Relaxed structures: P2/c ZnWO4(110) on Fm-3m Cs2SnCl6(110)

2 cells of ZnWO4(110) on 1 of Cs2SnCl6(110), with [1-10] along [1-10]; the film is strained by +4.8% and −1.1% in the plane and −1.8% along its normal. The learned potential PET-MAD placed the film on the substrate, for up to three pairs of terminations. DFT then relaxed up to 6 Å on each side of the interface, with the rest of the substrate held and the rest of the film rigid, and the same atoms of each slab alone.

The interface (30 Cl, 10 Cs, 80 O, 5 Sn, 20 W and 20 Zn atoms), relaxed in r2SCAN+rVV10:
165
Lattice="7.2744 0 0 0 10.2876 0 0 0 50.4" pbc="T T F"
Cl 5.512 0.003 6.512
Cl 1.758 10.284 6.512
Cl 0.001 2.454 8.239
Cl 7.268 7.829 8.232
Sn 7.272 10.285 8.174
Cs 3.639 2.467 8.275
Cs 3.639 7.818 8.266
Cl 1.714 10.283 9.963
Cl 5.558 10.285 9.963
Cl 1.918 5.147 10.12
Cl 5.355 5.141 10.118
Cs 0.002 2.559 11.863
Cl 3.631 2.695 11.873
Sn 3.638 5.145 11.879
Cl 3.639 7.597 11.874
Cs 0.002 7.729 11.863
Cl 1.904 5.144 13.61
Cl 5.371 5.144 13.61
Cl 1.734 0 13.78
Cl 5.541 0 13.78
Sn 0 0 15.513
Cl 0 2.452 15.513
Cs 3.637 2.572 15.513
Cs 3.637 7.716 15.513
Cl 0 7.836 15.513
Cl 1.734 0 17.247
Cl 5.541 0 17.247
Cl 1.904 5.144 17.417
Cl 5.371 5.144 17.417
Cs 7.263 2.568 19.146
Cl 3.642 2.705 19.162
Sn 3.638 5.154 19.152
Cl 3.635 7.596 19.172
Cs 7.259 7.712 19.155
Cl 1.917 5.149 20.907
Cl 5.39 5.161 20.888
Cl 1.672 10.271 20.884
Cl 5.456 10.213 21.266
Cl 7.258 2.419 22.736
Cs 3.71 2.65 22.785
Cl 0.098 7.83 22.811
Sn 0.116 10.269 22.766
Cs 3.713 7.629 22.976
Cl 2.036 0.116 24.225
Cl 5.872 10.271 24.782
O 3.614 3.734 25.592
O 3.714 8.59 25.888
O 0.79 3.043 26.007
O 0.69 8.126 26.169
Zn 6.065 8.626 26.542
W 2.293 3.735 26.733
W 2.217 8.809 26.814
Zn 6.477 3.101 26.993
O 1.884 5.403 27.16
O 5.374 6.883 27.23
O 1.898 0.209 27.257
O 5.248 1.693 27.292
O 2.732 2.836 28.244
O 6.341 4.523 28.331
O 2.616 7.942 28.345
O 6.283 9.652 28.322
W 5.416 6.163 28.832
W 5.357 0.955 28.912
Zn 1.797 1.1 28.973
O 0.009 2.041 29.047
Zn 1.806 6.172 28.967
O 3.827 5.374 29.075
O 3.774 0.206 29.154
O 0.014 7.105 29.158
O 5.071 2.583 29.927
O 5.051 7.736 29.887
O 1.28 4.322 29.964
O 1.245 9.474 29.974
Zn 3.32 3.593 30.119
W 6.935 3.591 30.18
Zn 3.275 8.693 30.155
W 6.933 8.7 30.156
O 6.028 0.05 30.678
O 6.021 5.175 30.679
O 2.367 1.741 30.846
O 2.379 6.873 30.847
O 7.044 2.827 31.789
O 7.044 7.971 31.789
O 3.411 4.523 31.929
O 3.411 9.666 31.929
W 2.464 0.997 32.474
Zn 6.15 0.992 32.457
W 2.464 6.14 32.474
Zn 6.15 6.136 32.457
O 0.861 0.229 32.649
O 0.861 5.372 32.649
O 4.378 1.969 32.696
O 4.378 7.113 32.696
O 2.143 2.596 33.459
O 5.665 4.33 33.508
O 2.143 7.74 33.459
O 5.665 9.473 33.508
Zn 0.371 3.571 33.702
W 4.058 3.567 33.684
Zn 0.371 8.715 33.702
W 4.058 8.711 33.684
O 3.115 0.043 34.228
O 3.115 5.187 34.228
O 6.754 1.731 34.367
O 6.754 6.875 34.367
O 4.122 2.852 35.329
O 4.122 7.996 35.329
O 0.489 4.547 35.469
O 0.489 9.691 35.469
Zn 3.228 1.017 35.997
W 6.816 1.021 36.014
Zn 3.228 6.161 35.997
W 6.816 6.165 36.014
O 5.214 0.253 36.189
O 1.457 1.994 36.236
O 5.214 5.397 36.189
O 1.457 7.137 36.236
O 6.495 2.62 36.999
O 2.743 4.354 37.048
O 6.495 7.764 36.999
O 2.743 9.498 37.048
W 1.137 3.592 37.224
Zn 4.723 3.595 37.242
W 1.137 8.736 37.224
Zn 4.723 8.739 37.242
O 0.193 0.067 37.768
O 0.193 5.211 37.768
O 3.832 1.756 37.907
O 3.832 6.9 37.907
O 1.217 2.857 38.854
O 1.217 8.001 38.854
O 4.843 4.552 39.025
O 4.843 9.696 39.025
W 3.92 1.019 39.532
W 3.92 6.162 39.532
Zn 0.303 1.025 39.554
Zn 0.303 6.169 39.554
O 2.325 0.264 39.724
O 2.325 5.408 39.724
O 5.811 2.018 39.794
O 5.811 7.161 39.794
O 3.582 2.594 40.578
O 7.073 4.374 40.572
O 3.582 7.738 40.578
O 7.073 9.518 40.572
Zn 1.778 3.502 40.74
Zn 1.778 8.646 40.74
W 5.487 3.612 40.806
W 5.487 8.756 40.806
O 4.558 0.1 41.358
O 0.914 1.753 41.392
O 4.558 5.244 41.358
O 0.914 6.897 41.392
O 5.534 2.918 42.44
O 5.534 8.062 42.44
O 1.707 4.31 42.499
O 1.707 9.454 42.499
W 1.307 0.841 42.912
Zn 4.525 1.359 42.862
W 1.307 5.985 42.912
Zn 4.525 6.503 42.862
O 2.828 1.48 43.669
O 2.828 6.624 43.669
O 7.146 0.864 43.89
O 7.146 6.008 43.89

The strained slab of P2/c ZnWO4(110) alone (80 O, 20 W and 20 Zn atoms), relaxed in r2SCAN+rVV10:
120
Lattice="7.2744 0 0 0 10.2876 0 0 0 32" pbc="T T F"
O 3.724 3.715 6.954
O 3.723 8.861 6.953
O 0.756 3.103 7.165
O 0.756 8.246 7.165
W 2.281 3.742 7.924
W 2.28 8.886 7.924
Zn 6.317 3.253 7.965
Zn 6.319 8.396 7.966
O 1.886 0.273 8.349
O 1.887 5.417 8.349
O 5.324 1.683 8.416
O 5.324 6.827 8.416
O 2.671 2.835 9.445
O 2.671 7.98 9.446
O 6.313 4.5 9.492
O 6.314 9.644 9.492
W 5.377 0.986 10.047
W 5.376 6.13 10.047
Zn 1.806 1.085 10.112
Zn 1.806 6.229 10.112
O 3.793 0.216 10.27
O 0.011 2.004 10.267
O 3.793 5.359 10.27
O 0.011 7.148 10.266
O 5.05 2.579 11.062
O 1.266 4.336 11.131
O 5.05 7.723 11.062
O 1.266 9.479 11.131
Zn 3.288 3.57 11.293
W 6.945 3.574 11.317
Zn 3.288 8.714 11.293
W 6.945 8.718 11.317
O 6.021 0.043 11.827
O 6.022 5.187 11.827
O 2.368 1.74 11.998
O 2.368 6.884 11.998
O 7.036 2.832 12.942
O 7.036 7.976 12.942
O 3.403 4.527 13.082
O 3.403 9.671 13.082
W 2.456 1.001 13.627
Zn 6.142 0.997 13.609
W 2.456 6.145 13.627
Zn 6.142 6.141 13.609
O 0.853 0.233 13.802
O 4.37 1.974 13.849
O 0.853 5.377 13.802
O 4.37 7.118 13.849
O 2.134 2.601 14.612
O 2.134 7.745 14.612
O 5.656 4.334 14.661
O 5.656 9.478 14.661
W 4.05 3.572 14.837
W 4.05 8.716 14.837
Zn 0.362 3.576 14.855
Zn 0.362 8.719 14.855
O 3.106 0.048 15.381
O 3.106 5.191 15.381
O 6.745 1.736 15.519
O 6.745 6.88 15.519
O 4.114 2.857 16.482
O 4.114 8.001 16.482
O 0.481 4.552 16.622
O 0.481 9.696 16.622
Zn 3.22 1.022 17.149
Zn 3.22 6.165 17.149
W 6.808 1.026 17.167
W 6.808 6.17 17.167
O 5.205 0.258 17.342
O 5.205 5.402 17.342
O 1.449 1.999 17.389
O 1.449 7.142 17.389
O 6.487 2.625 18.152
O 2.735 4.359 18.201
O 6.487 7.769 18.152
O 2.735 9.503 18.201
W 1.128 3.597 18.377
Zn 4.715 3.6 18.395
W 1.128 8.741 18.377
Zn 4.715 8.744 18.395
O 0.185 0.072 18.921
O 0.185 5.216 18.921
O 3.824 1.761 19.059
O 3.824 6.904 19.059
O 1.208 2.862 20.007
O 1.208 8.006 20.007
O 4.834 4.557 20.177
O 4.834 9.701 20.177
Zn 0.294 1.03 20.707
W 3.912 1.024 20.684
Zn 0.294 6.173 20.707
W 3.912 6.167 20.684
O 2.316 0.269 20.876
O 5.803 2.022 20.947
O 2.316 5.413 20.876
O 5.803 7.166 20.947
O 3.574 2.599 21.731
O 7.065 4.379 21.725
O 3.574 7.743 21.731
O 7.065 9.523 21.725
Zn 1.769 3.507 21.893
Zn 1.769 8.65 21.893
W 5.479 3.617 21.959
W 5.479 8.761 21.959
O 4.549 0.105 22.511
O 0.906 1.758 22.545
O 4.549 5.249 22.511
O 0.906 6.902 22.545
O 5.525 2.923 23.593
O 5.525 8.067 23.593
O 1.699 4.315 23.652
O 1.699 9.459 23.652
Zn 4.517 1.364 24.015
Zn 4.517 6.508 24.015
W 1.299 0.846 24.064
W 1.299 5.99 24.064
O 2.82 1.485 24.822
O 2.82 6.629 24.822
O 7.138 0.869 25.043
O 7.138 6.013 25.043

The interface (30 Cl, 10 Cs, 80 O, 5 Sn, 20 W and 20 Zn atoms), relaxed in r2SCAN+rVV10:
165
Lattice="7.2744 0 0 0 10.2876 0 0 0 51.84" pbc="T T F"
Cl 5.512 0.003 6.792
Cl 1.758 10.284 6.793
Cl 0.001 2.454 8.52
Cs 3.639 7.818 8.547
Cl 7.268 7.829 8.513
Sn 7.272 10.285 8.454
Cs 3.639 2.467 8.556
Cl 1.714 10.283 10.244
Cl 5.558 10.285 10.243
Cl 1.918 5.147 10.401
Cl 5.355 5.141 10.399
Cs 0.002 2.559 12.144
Cs 0.002 7.729 12.143
Cl 3.631 2.695 12.154
Sn 3.638 5.145 12.159
Cl 3.639 7.597 12.155
Cl 1.904 5.144 13.89
Cl 5.371 5.144 13.89
Cl 1.734 0 14.06
Cl 5.541 0 14.06
Sn 0 0 15.794
Cl 0 2.452 15.794
Cs 3.637 2.572 15.794
Cs 3.637 7.716 15.794
Cl 0 7.836 15.794
Cl 1.734 0 17.528
Cl 5.541 0 17.528
Cl 1.904 5.144 17.698
Cl 5.371 5.144 17.698
Cl 3.647 2.687 19.429
Sn 3.643 5.136 19.431
Cl 3.649 7.586 19.433
Cs 0.013 7.72 19.44
Cs 0.018 2.556 19.453
Cl 1.931 5.133 21.188
Cl 5.382 5.129 21.175
Cl 1.789 10.268 21.332
Cl 5.618 0.002 21.364
Cl 0.05 7.796 23.048
Cs 3.706 7.788 23.026
Cl 0.108 2.431 23.102
Cs 3.709 2.464 23.059
Sn 0.092 10.256 23.118
Cl 1.842 10.181 24.797
Cl 5.67 10.276 24.84
O 3.219 2.427 26.126
O 3.235 7.445 26.062
O 4.296 0.151 27.336
O 4.359 5.276 27.308
W 3.436 6.825 27.628
W 3.407 1.715 27.655
O 1.701 1.027 27.995
O 5.313 2.592 28.043
O 1.723 6.138 27.974
O 5.31 7.73 28.027
Zn 6.993 1.582 28.151
Zn 7.001 6.75 28.199
O 6.639 4.88 28.738
O 3.096 8.508 28.729
O 6.618 10.012 28.726
O 3.104 3.38 28.776
W 4.883 9.437 29.035
W 4.909 4.284 29.051
Zn 1.425 4.414 29.12
Zn 1.424 9.559 29.101
O 4.091 0.703 29.709
O 4.098 5.839 29.692
O 0.471 2.548 29.78
O 0.489 7.7 29.784
O 5.126 3.557 30.689
O 5.102 8.696 30.672
O 1.479 0.194 30.867
O 1.483 5.343 30.871
W 0.539 1.81 31.423
Zn 4.218 1.8 31.366
Zn 4.217 6.944 31.355
W 0.542 6.956 31.43
O 6.222 1.026 31.576
O 2.452 2.789 31.639
O 6.222 6.177 31.57
O 2.453 7.931 31.641
O 3.724 0.001 32.444
O 0.202 3.411 32.396
O 3.724 5.145 32.444
O 0.202 8.555 32.396
W 2.118 4.383 32.62
Zn 5.705 4.386 32.638
W 2.118 9.527 32.62
Zn 5.705 9.53 32.638
O 1.175 0.858 33.164
O 1.175 6.002 33.164
O 4.813 2.547 33.303
O 4.813 7.69 33.303
O 2.182 3.667 34.266
O 2.182 8.811 34.266
O 5.824 0.219 34.406
O 5.824 5.362 34.406
Zn 1.288 1.832 34.933
Zn 1.288 6.976 34.933
W 4.876 1.836 34.95
W 4.876 6.98 34.95
O 3.273 1.068 35.125
O 3.273 6.212 35.125
O 6.791 2.809 35.172
O 6.791 7.953 35.172
O 4.555 3.436 35.936
O 4.555 8.58 35.936
O 0.803 0.026 35.984
O 0.803 5.169 35.984
Zn 2.783 4.411 36.178
W 6.471 4.407 36.16
Zn 2.783 9.554 36.178
W 6.471 9.551 36.16
O 5.527 0.883 36.704
O 5.527 6.026 36.704
O 1.892 2.571 36.843
O 1.892 7.715 36.843
O 6.535 3.692 37.806
O 6.535 8.835 37.806
O 2.902 0.243 37.946
O 2.902 5.387 37.946
W 1.954 1.861 38.49
Zn 5.641 1.857 38.473
W 1.954 7.005 38.49
Zn 5.641 7 38.473
O 0.352 1.093 38.665
O 3.869 2.833 38.712
O 0.352 6.237 38.665
O 3.869 7.977 38.712
O 5.131 0.067 39.531
O 1.623 3.456 39.462
O 5.131 5.211 39.531
O 1.623 8.6 39.462
W 3.536 4.434 39.672
W 3.536 9.577 39.672
Zn 7.129 4.451 39.75
Zn 7.129 9.595 39.75
O 2.6 0.907 40.234
O 2.6 6.051 40.234
O 6.245 2.696 40.432
O 6.245 7.84 40.432
O 3.587 3.689 41.317
O 3.587 8.833 41.317
O 7.261 0.411 41.406
O 7.261 5.555 41.406
Zn 2.643 1.819 41.997
Zn 2.643 6.963 41.997
W 6.462 1.959 42.07
W 6.462 7.103 42.07
O 4.727 1.374 42.377
O 0.982 2.874 42.374
O 4.727 6.518 42.377
O 0.982 8.017 42.374
Zn 4.372 4.646 42.878
Zn 4.372 9.789 42.878
O 2.385 0.107 43.12
O 6.048 3.655 43.086
O 2.385 5.251 43.12
O 6.048 8.799 43.086
W 0.675 4.547 43.487
W 0.675 9.691 43.487
O 7.018 0.946 43.799
O 7.018 6.09 43.799
O 0.914 3.903 45.031
O 0.914 9.047 45.031

The strained slab of P2/c ZnWO4(110) alone (80 O, 20 W and 20 Zn atoms), relaxed in r2SCAN+rVV10:
120
Lattice="7.2744 0 0 0 10.2876 0 0 0 32" pbc="T T F"
O 3.208 2.343 6.526
O 3.208 7.487 6.526
O 4.369 0.138 7.743
O 4.37 5.281 7.743
W 3.441 1.683 8.063
W 3.441 6.827 8.063
O 1.731 0.987 8.422
O 1.731 6.131 8.422
O 5.332 2.577 8.466
O 5.332 7.721 8.466
Zn 7.011 1.583 8.656
Zn 7.011 6.727 8.656
O 3.124 3.364 9.179
O 6.652 4.858 9.173
O 3.124 8.508 9.179
O 6.651 10.001 9.173
W 4.912 4.275 9.478
W 4.912 9.419 9.478
Zn 1.453 4.407 9.553
Zn 1.453 9.55 9.553
O 4.117 0.68 10.14
O 4.117 5.824 10.14
O 0.515 2.545 10.23
O 0.515 7.688 10.23
O 5.141 3.538 11.115
O 5.141 8.682 11.115
O 1.511 0.186 11.313
O 1.511 5.33 11.313
Zn 4.247 1.789 11.796
Zn 4.247 6.933 11.796
W 0.572 1.8 11.874
W 0.572 6.944 11.874
O 6.253 1.019 12.014
O 6.253 6.163 12.014
O 2.484 2.779 12.082
O 2.484 7.922 12.082
O 0.235 3.402 12.838
O 0.235 8.546 12.838
O 3.757 5.135 12.886
O 3.757 10.279 12.886
W 2.15 4.373 13.063
Zn 5.737 4.376 13.08
W 2.15 9.517 13.063
Zn 5.737 9.52 13.08
O 1.207 0.849 13.606
O 1.207 5.992 13.606
O 4.846 2.537 13.745
O 4.846 7.681 13.745
O 2.214 3.658 14.708
O 2.214 8.801 14.708
O 5.856 0.209 14.848
O 5.856 5.353 14.848
Zn 1.321 1.823 15.375
W 4.909 1.827 15.393
Zn 1.321 6.966 15.375
W 4.909 6.97 15.393
O 3.306 1.059 15.567
O 6.823 2.799 15.614
O 3.306 6.203 15.567
O 6.823 7.943 15.614
O 0.835 0.016 16.426
O 4.587 3.426 16.378
O 0.835 5.16 16.426
O 4.587 8.57 16.378
Zn 2.816 4.401 16.62
W 6.503 4.398 16.603
Zn 2.816 9.545 16.62
W 6.503 9.541 16.603
O 5.559 0.873 17.146
O 5.559 6.017 17.146
O 1.924 2.562 17.285
O 1.924 7.705 17.285
O 6.567 3.682 18.248
O 6.567 8.826 18.248
O 2.934 0.234 18.388
O 2.934 5.377 18.388
Zn 5.673 1.847 18.915
W 1.987 1.851 18.933
W 1.987 6.995 18.933
Zn 5.673 6.991 18.915
O 0.384 1.083 19.107
O 0.384 6.227 19.107
O 3.902 2.824 19.154
O 3.902 7.968 19.154
O 1.655 3.446 19.904
O 1.655 8.59 19.904
O 5.163 0.058 19.973
O 5.163 5.201 19.973
W 3.568 4.424 20.114
W 3.568 9.568 20.114
Zn 7.161 4.442 20.192
Zn 7.161 9.586 20.192
O 2.633 0.898 20.676
O 2.633 6.042 20.676
O 6.278 2.686 20.874
O 6.278 7.83 20.874
O 0.019 0.402 21.848
O 3.62 3.679 21.759
O 0.019 5.546 21.848
O 3.62 8.823 21.759
Zn 2.675 1.81 22.439
Zn 2.675 6.954 22.439
W 6.495 1.949 22.512
W 6.495 7.093 22.512
O 4.759 1.364 22.819
O 1.014 2.864 22.816
O 4.759 6.508 22.819
O 1.014 8.008 22.816
Zn 4.405 4.636 23.32
Zn 4.405 9.78 23.32
O 6.081 3.646 23.528
O 6.081 8.79 23.528
O 2.417 0.098 23.563
O 2.417 5.241 23.563
W 0.707 4.537 23.929
W 0.707 9.681 23.929
O 7.05 0.937 24.241
O 7.05 6.08 24.241
O 0.946 3.894 25.473
O 0.946 9.037 25.473
